Relaxed structures from a DFT study of Sc on Mo's site at the 1/2⟨111⟩ 71° mixed dislocation in Mo (Im-3m)

They can include metastable forms and reference structures, such as a clean host or a free molecule. Learned potentials proposed many of the starting structures, and made any amorphous part.

The defect in the dipole's cell (Mo608Sc), relaxed in PBEsol with the first 420 atoms held:
609
Lattice="37.2058 0 -0.4518 1.2365 31.0146 0.4354 0 0 8.1315" pbc="T T T"
Mo 36.503 13.11 -0.17
Mo 28.993 4.07 -0.117
Mo 36.82 4.25 -0.085
Mo 21.181 4.267 -0.144
Mo 25.13 6.333 -0.12
Mo 32.86 6.316 -0.112
Mo 17.371 6.608 -0.111
Mo 28.992 8.49 -0.117
Mo 36.648 8.634 -0.127
Mo 21.357 8.67 -0.1
Mo 32.789 10.741 -0.128
Mo 25.204 10.775 -0.101
Mo 28.992 12.929 -0.115
Mo 21.506 13.174 -0.055
Mo 13.905 9.036 0.001
Mo 17.725 11.089 -0.047
Mo 14.124 13.567 0.037
Mo 17.855 15.637 0.018
Mo 10.41 11.468 0.111
Mo 10.399 15.875 0.106
Mo 6.924 9.01 0.228
Mo 6.688 13.537 0.182
Mo 2.95 15.581 0.2
Mo 3.434 6.584 0.337
Mo 3.089 11.046 0.273
Mo 3.693 2.279 0.429
Mo 7.634 4.643 0.438
Mo 38.205 30.953 0.424
Mo 7.77 0.3 0.521
Mo 15.705 0.194 0.643
Mo 11.747 2.535 0.604
Mo 19.779 2.158 0.719
Mo 15.888 4.507 0.737
Mo 11.963 6.821 0.708
Mo 35.222 15.301 0.719
Mo 35.569 2.031 0.842
Mo 31.592 4.093 0.797
Mo 23.794 4.17 0.767
Mo 27.705 6.286 0.785
Mo 35.445 6.386 0.794
Mo 19.969 6.503 0.786
Mo 31.546 8.502 0.784
Mo 23.896 8.584 0.795
Mo 16.336 8.886 0.841
Mo 27.727 10.72 0.792
Mo 35.31 10.815 0.764
Mo 20.198 10.967 0.831
Mo 31.505 12.939 0.774
Mo 23.987 13.062 0.827
Mo 16.582 13.432 0.902
Mo 20.321 15.509 0.894
Mo 5.072 28.987 0.946
Mo 9.275 9.206 1.041
Mo 12.848 11.391 0.952
Mo 9.16 13.642 1.036
Mo 12.898 15.846 0.98
Mo 16.654 17.957 0.961
Mo 9.136 18.08 1.014
Mo 5.331 20.204 1.024
Mo 12.914 20.298 0.997
Mo 16.745 22.435 0.993
Mo 9.094 22.517 1.004
Mo 5.196 24.632 0.994
Mo 12.935 24.733 1.003
Mo 16.847 26.849 1.021
Mo 9.049 26.926 0.991
Mo 12.955 29.146 1.013
Mo 5.542 11.198 1.137
Mo 5.418 15.718 1.07
Mo 1.664 17.777 1.082
Mo 6.079 6.699 1.244
Mo 1.978 8.735 1.219
Mo 1.771 13.242 1.159
Mo 2.253 4.361 1.279
Mo 2.436 0.066 1.365
Mo 6.379 2.417 1.367
Mo 10.411 0.344 1.469
Mo 10.405 4.759 1.465
Mo 18.37 0.067 1.57
Mo 14.434 2.425 1.569
Mo 37.691 15.438 1.589
Mo 26.396 4.1 1.68
Mo 34.199 4.157 1.712
Mo 18.549 4.379 1.656
Mo 30.28 6.28 1.691
Mo 22.553 6.41 1.687
Mo 14.726 6.717 1.691
Mo 26.442 8.519 1.693
Mo 34.1 8.553 1.686
Mo 18.83 8.77 1.719
Mo 30.258 10.707 1.687
Mo 22.694 10.862 1.719
Mo 26.483 12.975 1.71
Mo 34.012 13.005 1.66
Mo 15.277 11.234 1.798
Mo 19.039 13.299 1.776
Mo 19.135 17.845 1.843
Mo 11.562 9.219 1.891
Mo 11.65 13.653 1.893
Mo 7.902 15.827 1.942
Mo 15.384 15.757 1.855
Mo 11.649 18.09 1.903
Mo 15.437 20.244 1.889
Mo 7.852 20.278 1.916
Mo 3.993 22.384 1.915
Mo 11.648 22.529 1.905
Mo 7.78 24.703 1.9
Mo 15.511 24.686 1.909
Mo 3.821 26.769 1.873
Mo 11.648 26.949 1.905
Mo 7.714 29.086 1.871
Mo 15.577 29.082 1.937
Mo 7.973 11.368 1.982
Mo 4.231 13.387 2.03
Mo 4.138 17.908 1.959
Mo 0.83 6.478 2.149
Mo 4.482 8.855 2.097
Mo 0.609 10.919 2.105
Mo 1.02 2.149 2.216
Mo 4.919 4.491 2.198
Mo 8.834 6.815 2.218
Mo 5.109 0.192 2.293
Mo 9.07 2.532 2.331
Mo 13.05 0.301 2.416
Mo 17.114 2.289 2.507
Mo 13.177 4.653 2.495
Mo 36.503 13.11 2.54
Mo 28.993 4.07 2.593
Mo 36.82 4.25 2.625
Mo 21.181 4.267 2.567
Mo 25.13 6.333 2.59
Mo 32.86 6.316 2.599
Mo 17.371 6.608 2.6
Mo 28.992 8.49 2.594
Mo 36.648 8.634 2.584
Mo 21.357 8.67 2.61
Mo 32.789 10.741 2.583
Mo 25.204 10.775 2.61
Mo 28.992 12.929 2.596
Mo 13.905 9.036 2.712
Mo 17.725 11.089 2.663
Mo 21.506 13.174 2.656
Mo 14.124 13.567 2.748
Mo 17.855 15.637 2.729
Mo 2.414 28.87 2.735
Mo 10.41 11.467 2.822
Mo 10.399 15.875 2.816
Mo 6.629 18.014 2.839
Mo 14.158 18.044 2.789
Mo 2.826 20.1 2.846
Mo 17.947 20.157 2.78
Mo 10.383 20.311 2.812
Mo 6.541 22.465 2.813
Mo 14.199 22.5 2.805
Mo 2.604 24.541 2.802
Mo 10.36 24.739 2.807
Mo 6.441 26.862 2.786
Mo 14.244 26.919 2.819
Mo 10.339 29.147 2.796
Mo 6.924 9.01 2.939
Mo 6.688 13.537 2.893
Mo 2.95 15.581 2.911
Mo 18.212 28.98 2.86
Mo 3.434 6.584 3.047
Mo 3.089 11.046 2.983
Mo 3.693 2.279 3.139
Mo 7.634 4.643 3.148
Mo 38.205 30.953 3.135
Mo 7.77 0.3 3.232
Mo 11.747 2.535 3.315
Mo 15.705 0.194 3.353
Mo 19.779 2.158 3.43
Mo 15.888 4.507 3.448
Mo 11.963 6.821 3.419
Mo 35.222 15.301 3.429
Mo 31.592 4.093 3.508
Mo 23.794 4.17 3.477
Mo 27.705 6.286 3.495
Mo 35.445 6.386 3.505
Mo 19.969 6.503 3.497
Mo 31.546 8.502 3.495
Mo 23.896 8.584 3.505
Mo 27.727 10.72 3.502
Mo 35.31 10.815 3.475
Mo 20.198 10.967 3.542
Mo 31.505 12.939 3.485
Mo 23.987 13.062 3.537
Mo 35.569 2.031 3.553
Mo 16.336 8.886 3.552
Mo 16.582 13.432 3.612
Mo 20.321 15.509 3.605
Mo 12.848 11.391 3.662
Mo 9.16 13.642 3.746
Mo 12.898 15.846 3.691
Mo 16.654 17.957 3.672
Mo 9.136 18.08 3.725
Mo 5.331 20.204 3.735
Mo 12.914 20.298 3.707
Mo 16.745 22.435 3.704
Mo 9.094 22.517 3.714
Mo 5.196 24.632 3.704
Mo 12.935 24.733 3.714
Mo 16.847 26.849 3.732
Mo 9.049 26.926 3.701
Mo 5.072 28.987 3.657
Mo 12.955 29.146 3.724
Mo 9.274 9.205 3.752
Mo 5.542 11.198 3.848
Mo 5.418 15.718 3.78
Mo 1.664 17.777 3.792
Mo 1.978 8.735 3.929
Mo 1.771 13.242 3.869
Mo 2.253 4.361 3.99
Mo 6.079 6.699 3.954
Mo 2.436 0.066 4.075
Mo 6.379 2.417 4.078
Mo 10.411 0.344 4.179
Mo 10.405 4.759 4.176
Mo 18.37 0.067 4.28
Mo 14.434 2.425 4.279
Mo 37.691 15.438 4.299
Mo 26.396 4.1 4.39
Mo 34.199 4.157 4.423
Mo 18.549 4.379 4.367
Mo 30.28 6.28 4.402
Mo 22.553 6.41 4.398
Mo 14.726 6.717 4.402
Mo 26.442 8.519 4.404
Mo 34.1 8.553 4.396
Mo 18.83 8.77 4.429
Mo 30.258 10.707 4.397
Mo 22.694 10.862 4.429
Mo 26.483 12.975 4.42
Mo 34.012 13.005 4.37
Mo 15.277 11.234 4.509
Mo 19.039 13.299 4.487
Mo 11.562 9.219 4.602
Mo 11.65 13.653 4.603
Mo 15.384 15.757 4.565
Mo 19.135 17.845 4.553
Mo 11.649 18.09 4.613
Mo 15.437 20.244 4.6
Mo 7.852 20.278 4.627
Mo 3.993 22.384 4.626
Mo 11.648 22.529 4.616
Mo 7.78 24.703 4.61
Mo 15.511 24.686 4.619
Mo 3.821 26.769 4.584
Mo 11.648 26.949 4.616
Mo 7.714 29.086 4.581
Mo 15.577 29.082 4.647
Mo 7.973 11.368 4.693
Mo 4.231 13.387 4.741
Mo 7.902 15.827 4.653
Mo 4.138 17.908 4.669
Mo 4.482 8.855 4.808
Mo 0.609 10.919 4.816
Mo 1.02 2.149 4.926
Mo 4.919 4.491 4.909
Mo 0.83 6.478 4.86
Mo 8.834 6.815 4.928
Mo 5.109 0.192 5.004
Mo 9.07 2.532 5.041
Mo 13.05 0.301 5.126
Mo 17.114 2.289 5.218
Mo 13.177 4.653 5.205
Mo 28.993 4.07 5.304
Mo 36.82 4.25 5.336
Mo 21.181 4.267 5.277
Mo 25.13 6.333 5.301
Mo 32.86 6.316 5.309
Mo 17.371 6.608 5.31
Mo 28.992 8.49 5.304
Mo 36.648 8.634 5.294
Mo 21.357 8.67 5.321
Mo 32.788 10.741 5.293
Mo 25.204 10.775 5.32
Mo 28.992 12.929 5.307
Mo 36.503 13.11 5.251
Mo 13.905 9.036 5.422
Mo 17.725 11.089 5.374
Mo 21.506 13.174 5.366
Mo 17.855 15.637 5.439
Mo 2.414 28.87 5.445
Mo 10.41 11.467 5.532
Mo 14.124 13.567 5.459
Mo 10.399 15.875 5.527
Mo 14.158 18.044 5.5
Mo 17.947 20.157 5.49
Mo 10.383 20.311 5.522
Mo 6.541 22.465 5.524
Mo 14.199 22.5 5.516
Mo 2.604 24.541 5.512
Mo 10.36 24.739 5.518
Mo 6.441 26.862 5.497
Mo 14.244 26.919 5.529
Mo 10.339 29.147 5.507
Mo 6.924 9.01 5.649
Mo 6.688 13.537 5.603
Mo 2.95 15.581 5.621
Mo 6.629 18.014 5.55
Mo 2.826 20.1 5.556
Mo 18.212 28.98 5.57
Mo 3.089 11.046 5.694
Mo 3.693 2.279 5.85
Mo 3.434 6.584 5.758
Mo 38.205 30.953 5.845
Mo 7.77 0.3 5.942
Mo 7.634 4.642 5.859
Mo 11.747 2.535 6.025
Mo 15.705 0.194 6.064
Mo 19.779 2.158 6.14
Mo 11.963 6.821 6.129
Mo 35.222 15.301 6.14
Mo 31.592 4.093 6.218
Mo 23.794 4.17 6.188
Mo 15.888 4.507 6.158
Mo 27.705 6.286 6.206
Mo 35.445 6.386 6.215
Mo 19.969 6.503 6.207
Mo 31.546 8.502 6.205
Mo 23.896 8.584 6.216
Mo 27.727 10.72 6.213
Mo 35.31 10.815 6.185
Mo 31.505 12.939 6.195
Mo 23.987 13.062 6.248
Mo 35.569 2.031 6.263
Mo 16.336 8.886 6.262
Mo 20.198 10.967 6.252
Mo 16.582 13.432 6.323
Mo 20.321 15.509 6.315
Mo 12.848 11.39 6.373
Mo 12.898 15.846 6.401
Mo 16.654 17.957 6.382
Mo 9.136 18.08 6.435
Mo 5.331 20.204 6.445
Mo 12.914 20.298 6.418
Mo 16.745 22.435 6.415
Mo 9.094 22.517 6.425
Mo 5.196 24.632 6.415
Mo 12.935 24.733 6.424
Mo 16.847 26.849 6.442
Mo 9.049 26.926 6.412
Mo 5.072 28.987 6.367
Mo 12.955 29.146 6.434
Mo 9.274 9.206 6.463
Mo 9.16 13.642 6.457
Mo 5.418 15.718 6.491
Mo 1.664 17.777 6.503
Mo 1.978 8.735 6.64
Mo 5.542 11.198 6.558
Mo 1.771 13.242 6.58
Mo 2.253 4.361 6.7
Mo 6.079 6.699 6.665
Mo 2.436 0.066 6.786
Mo 6.379 2.417 6.789
Mo 10.411 0.344 6.89
Mo 10.405 4.758 6.887
Mo 18.37 0.067 6.991
Mo 14.434 2.425 6.99
Mo 37.691 15.438 7.009
Mo 26.396 4.1 7.101
Mo 34.199 4.157 7.134
Mo 18.549 4.379 7.078
Mo 30.28 6.28 7.113
Mo 22.553 6.41 7.109
Mo 14.726 6.717 7.113
Mo 26.442 8.519 7.115
Mo 34.1 8.553 7.107
Mo 18.83 8.77 7.14
Mo 30.258 10.707 7.108
Mo 22.694 10.862 7.14
Mo 26.483 12.975 7.131
Mo 34.012 13.005 7.081
Mo 15.277 11.234 7.22
Mo 19.039 13.299 7.198
Mo 11.562 9.219 7.313
Mo 11.65 13.653 7.314
Mo 15.384 15.757 7.276
Mo 19.135 17.845 7.264
Mo 11.649 18.09 7.324
Mo 15.437 20.244 7.311
Mo 7.852 20.278 7.338
Mo 3.993 22.384 7.337
Mo 11.648 22.529 7.327
Mo 7.78 24.703 7.321
Mo 15.511 24.686 7.33
Mo 3.821 26.769 7.295
Mo 11.648 26.949 7.327
Mo 7.714 29.086 7.292
Mo 7.973 11.368 7.404
Mo 7.902 15.827 7.364
Mo 4.138 17.908 7.38
Mo 15.577 29.082 7.358
Mo 4.482 8.855 7.519
Mo 0.609 10.919 7.527
Mo 4.231 13.387 7.452
Mo 1.02 2.149 7.637
Mo 4.919 4.491 7.62
Mo 0.83 6.478 7.571
Mo 8.834 6.815 7.639
Mo 5.109 0.192 7.715
Mo 13.05 0.301 7.837
Mo 9.07 2.532 7.752
Mo 17.114 2.289 7.929
Mo 13.177 4.653 7.916
Mo 14.158 18.044 8.211
Mo 17.947 20.157 8.201
Mo 10.383 20.311 8.233
Mo 6.541 22.465 8.235
Mo 14.199 22.5 8.227
Mo 2.604 24.541 8.223
Mo 10.36 24.739 8.229
Mo 6.441 26.862 8.208
Mo 14.244 26.919 8.24
Mo 2.414 28.87 8.156
Mo 10.339 29.147 8.218
Mo 6.629 18.014 8.261
Mo 2.826 20.1 8.267
Mo 18.212 28.98 8.281
Mo 32.741 15.192 -0.154
Mo 25.064 1.936 -0.147
Mo 32.929 1.938 -0.08
Mo 25.254 15.256 -0.068
Mo 21.599 17.717 0.012
Mo 25.354 19.772 -0.014
Mo 21.807 22.249 0.071
Mo 25.891 24.295 0.093
Mo 22.094 26.639 0.135
Mo 26.208 28.591 0.217
Mo 22.273 30.951 0.22
Mo 30.31 26.337 0.309
Mo 30.233 30.676 0.326
Mo 34.274 28.613 0.427
Mo 34.589 24.323 0.543
Mo 35.093 19.826 0.648
Mo 31.481 17.375 0.749
Mo 31.336 21.839 0.738
Mo 27.685 1.875 0.777
Mo 27.742 15.165 0.807
Mo 27.776 19.595 0.83
Mo 24.054 17.581 0.885
Mo 24.294 22.124 0.95
Mo 20.44 20.052 0.958
Mo 1.456 22.282 1.021
Mo 20.673 24.516 1.002
Mo 1.187 26.658 0.961
Sc 28.83 24.146 1.111
Mo 24.753 26.508 1.052
Mo 20.862 28.861 1.07
Mo 24.938 30.822 1.15
Mo 28.9 28.487 1.195
Mo 32.876 30.725 1.27
Mo 33.038 26.394 1.363
Mo 36.955 28.744 1.362
Mo 37.548 19.974 1.514
Mo 33.703 22.018 1.545
Mo 37.212 24.435 1.451
Mo 22.428 2.04 1.64
Mo 33.951 17.487 1.604
Mo 30.302 1.875 1.704
Mo 30.243 15.141 1.681
Mo 26.511 17.438 1.748
Mo 30.23 19.537 1.676
Mo 22.783 15.379 1.769
Mo 22.91 19.925 1.835
Mo 26.715 21.965 1.789
Mo 19.282 22.349 1.889
Mo 23.263 24.409 1.907
Mo 19.46 26.753 1.932
Mo 27.452 26.398 2.042
Mo 23.53 28.728 1.992
Mo 27.592 30.714 2.086
Mo 31.592 28.506 2.187
Mo 35.536 30.832 2.208
Mo 31.879 24.224 2.305
Mo 35.736 26.535 2.304
Mo 36.154 22.165 2.399
Mo 36.409 17.634 2.468
Mo 32.659 19.664 2.51
Mo 25.064 1.937 2.563
Mo 32.927 1.936 2.63
Mo 32.74 15.194 2.556
Mo 25.254 15.256 2.642
Mo 28.992 17.352 2.603
Mo 29.034 21.733 2.619
Mo 21.599 17.718 2.722
Mo 25.358 19.779 2.699
Mo 21.805 22.248 2.782
Mo 25.919 24.302 2.811
Mo 18.089 24.609 2.812
Mo 22.092 26.639 2.845
Mo 26.212 28.584 2.927
Mo 22.271 30.953 2.929
Mo 30.233 30.679 3.037
Mo 30.267 26.278 3.054
Mo 34.274 28.614 3.14
Mo 34.577 24.325 3.255
Mo 35.092 19.827 3.357
Mo 31.34 21.842 3.44
Mo 27.684 1.873 3.488
Mo 27.742 15.166 3.518
Mo 31.483 17.374 3.459
Mo 27.783 19.596 3.544
Mo 24.053 17.58 3.596
Mo 20.441 20.052 3.669
Mo 24.293 22.129 3.663
Mo 1.456 22.283 3.731
Mo 20.669 24.516 3.714
Mo 1.187 26.658 3.672
Mo 24.748 26.507 3.766
Mo 20.864 28.86 3.781
Mo 28.693 24.203 3.895
Mo 28.908 28.488 3.909
Mo 24.935 30.828 3.861
Mo 32.878 30.729 3.983
Mo 33.039 26.399 4.079
Mo 36.954 28.744 4.073
Mo 37.548 19.974 4.224
Mo 37.212 24.435 4.162
Mo 22.43 2.037 4.35
Mo 33.953 17.488 4.313
Mo 33.7 22.017 4.258
Mo 30.302 1.878 4.414
Mo 30.243 15.139 4.391
Mo 30.232 19.539 4.386
Mo 22.784 15.379 4.48
Mo 26.511 17.435 4.457
Mo 22.909 19.926 4.544
Mo 26.715 21.973 4.502
Mo 19.281 22.349 4.6
Mo 23.268 24.41 4.615
Mo 19.459 26.753 4.643
Mo 27.461 26.379 4.73
Mo 23.529 28.732 4.7
Mo 27.59 30.715 4.795
Mo 31.581 28.495 4.892
Mo 35.54 30.833 4.918
Mo 31.855 24.216 5.006
Mo 35.735 26.534 5.012
Mo 36.154 22.165 5.109
Mo 36.408 17.634 5.178
Mo 32.66 19.662 5.221
Mo 25.065 1.938 5.275
Mo 32.927 1.935 5.342
Mo 32.74 15.194 5.267
Mo 28.992 17.352 5.314
Mo 29.058 21.741 5.309
Mo 25.254 15.256 5.352
Mo 21.598 17.717 5.433
Mo 25.355 19.775 5.408
Mo 21.805 22.249 5.493
Mo 25.904 24.3 5.523
Mo 18.088 24.609 5.523
Mo 22.093 26.638 5.557
Mo 26.211 28.588 5.645
Mo 22.27 30.953 5.642
Mo 30.236 30.676 5.75
Mo 30.263 26.267 5.755
Mo 34.272 28.617 5.852
Mo 34.579 24.322 5.965
Mo 35.094 19.825 6.069
Mo 27.686 1.873 6.198
Mo 27.741 15.165 6.228
Mo 31.484 17.371 6.169
Mo 27.774 19.594 6.245
Mo 31.348 21.838 6.162
Mo 24.053 17.579 6.306
Mo 20.44 20.052 6.379
Mo 24.298 22.123 6.369
Mo 1.457 22.282 6.441
Mo 28.696 24.164 6.429
Mo 20.669 24.516 6.424
Mo 1.187 26.658 6.383
Mo 24.75 26.517 6.47
Mo 20.863 28.86 6.491
Mo 28.894 28.489 6.609
Mo 24.938 30.823 6.57
Mo 32.88 30.733 6.69
Mo 33.043 26.39 6.777
Mo 36.954 28.744 6.782
Mo 37.548 19.974 6.935
Mo 37.215 24.435 6.872
Mo 33.952 17.488 7.025
Mo 33.707 22.018 6.971
Mo 30.302 1.876 7.126
Mo 22.429 2.038 7.061
Mo 30.243 15.14 7.102
Mo 30.227 19.538 7.095
Mo 22.784 15.379 7.19
Mo 26.511 17.435 7.168
Mo 26.721 21.978 7.213
Mo 22.909 19.925 7.256
Mo 19.282 22.349 7.311
Mo 23.276 24.411 7.327
Mo 27.479 26.345 7.441
Mo 19.46 26.753 7.354
Mo 23.528 28.73 7.413
Mo 27.593 30.716 7.507
Mo 31.581 28.49 7.606
Mo 35.538 30.833 7.63
Mo 31.857 24.221 7.719
Mo 35.735 26.534 7.724
Mo 36.158 22.164 7.819
Mo 36.409 17.634 7.889
Mo 32.659 19.661 7.932
Mo 28.989 17.352 8.024
Mo 29.057 21.701 7.995
Mo 18.087 24.61 8.234
